Relaxed crystal structures

Zr3N4 (P2/m), relaxed in r2SCAN:
{"group": "P2/m", "cell": {"a": 8.753, "b": 3.173, "c": 8.522, "beta": 114.09}, "sites": [["Zr", "2m", 0.1914, 0, 0.6784], ["Zr", "2n", 0.7821, 0.5, 0.6446], ["Zr", "2n", 0.5619, 0.5, 0.8581], ["N", "2m", 0.9385, 0, 0.6409], ["N", "2m", 0.3487, 0, 0.929], ["N", "2m", 0.6619, 0, 0.7463], ["N", "2n", 0.681, -0.5, 0.3749]]}

Zr3N4 (P21/m), relaxed in r2SCAN:
{"group": "P2_1/m", "cell": {"a": 8.081, "b": 3.26, "c": 8.115, "beta": 112.95}, "sites": [["Zr", "2e", 0.0832, 0.25, 0.7098], ["Zr", "2e", 0.7058, 0.75, 0.5794], ["Zr", "2e", 0.4741, 0.75, 0.8209], ["N", "2e", 0.9614, 0.75, 0.7668], ["N", "2e", 0.3515, 0.25, 0.9044], ["N", "2e", 0.5687, 0.25, 0.6771], ["N", "2e", 0.7981, 0.25, 0.4394]]}

Mg2Zr5N8 (Immm), relaxed in r2SCAN:
{"group": "Immm", "cell": {"a": 9.405, "b": 3.206, "c": 13.931}, "sites": [["Mg", "4i", 0, 0, 0.1886], ["Zr", "2c", 0.5, 0.5, 0], ["Zr", "8m", 0.3114, 0, 0.1543], ["N", "4e", 0.3431, 0, 0], ["N", "8m", 0.1657, 0.5, 0.1802], ["N", "4i", 0, 0, 0.343]]}

LaZr3N5 (Cm), relaxed in r2SCAN:
{"group": "Cm", "cell": {"a": 11.659, "b": 3.313, "c": 8.149, "beta": 122.89}, "sites": [["La", "2a", 0.41, 0, 0.609], ["Zr", "2a", 0.5814, 0, 0.3429], ["Zr", "2a", 0.2173, 0, 0.7855], ["Zr", "2a", 0.7802, 0, 0.1624], ["N", "2a", 0.1867, 0, 0.2703], ["N", "2a", 0.771, 0, 0.6478], ["N", "2a", 0.3683, 0, 0.0958], ["N", "2a", 0.6401, 0, 0.862], ["N", "2a", 0.0048, 0, 0.4572]]}

YZr3N5 (Cm), relaxed in r2SCAN:
{"group": "Cm", "cell": {"a": 11.162, "b": 3.277, "c": 8.152, "beta": 122.85}, "sites": [["Y", "2a", 0.413, 0, 0.6134], ["Zr", "2a", 0.588, 0, 0.3697], ["Zr", "2a", 0.2262, 0, 0.806], ["Zr", "2a", 0.777, 0, 0.1761], ["N", "2a", 0.1906, 0, 0.2937], ["N", "2a", 0.7907, 0, 0.6734], ["N", "2a", 0.3736, 0, 0.118], ["N", "2a", 0.6373, 0, 0.8737], ["N", "2a", 0.0059, 0, 0.483]]}

Zr3N4 (P2/c), relaxed in r2SCAN:
{"group": "P2/c", "cell": {"a": 5.595, "b": 6.478, "c": 5.637, "beta": 110.38}, "sites": [["Zr", "2e", 0, 0.6418, 0.25], ["Zr", "2f", 0.5, 0.889, 0.25], ["Zr", "2f", 0.5, 0.3718, 0.25], ["N", "4g", 0.2886, 0.1431, -0.0054], ["N", "4g", 0.252, 0.6084, 0.0163]]}

Zr6N7 (C2/m), relaxed in r2SCAN:
{"group": "C2/m", "cell": {"a": 13.875, "b": 3.204, "c": 10.82, "beta": 129.48}, "sites": [["Zr", "4i", 0.1281, 0, 0.9457], ["Zr", "4i", 0.3671, 0, 0.3171], ["Zr", "4i", 0.1222, 0, 0.4114], ["N", "4i", 0.2745, 0, 0.412], ["N", "4i", 0.7575, 0, 0.1247], ["N", "4i", 0.4899, 0, 0.2316], ["N", "2c", 0, 0, 0.5]]}
